Relaxed crystal structures

MgTe (P63mc), relaxed in r2SCANh:
{"group": "P6_3mc", "cell": {"a": 4.575, "c": 7.425}, "sites": [["Mg", "2b", "1/3", "2/3", 0], ["Te", "2b", "1/3", "2/3", 0.3769]]}

Mg2Te (I-4m2), relaxed in r2SCAN+rVV10:
{"group": "I-4m2", "cell": {"a": 4.329, "c": 12.901}, "sites": [["Mg", "4f", 0, 0.5, 0.1388], ["Te", "2a", 0, 0, 0]]}

Mg4SiTe2 (P3m1), relaxed in r2SCAN+rVV10:
{"group": "P3m1", "cell": {"a": 4.502, "c": 11.33}, "sites": [["Si", "1a", 0, 0, 0], ["Mg", "1b", "1/3", "2/3", 0.06], ["Mg", "1a", 0, 0, 0.2358], ["Te", "1b", "1/3", "2/3", 0.3311], ["Mg", "1b", "1/3", "2/3", 0.5808], ["Te", "1c", "2/3", "1/3", 0.6608], ["Mg", "1c", "2/3", "1/3", 0.9097]]}
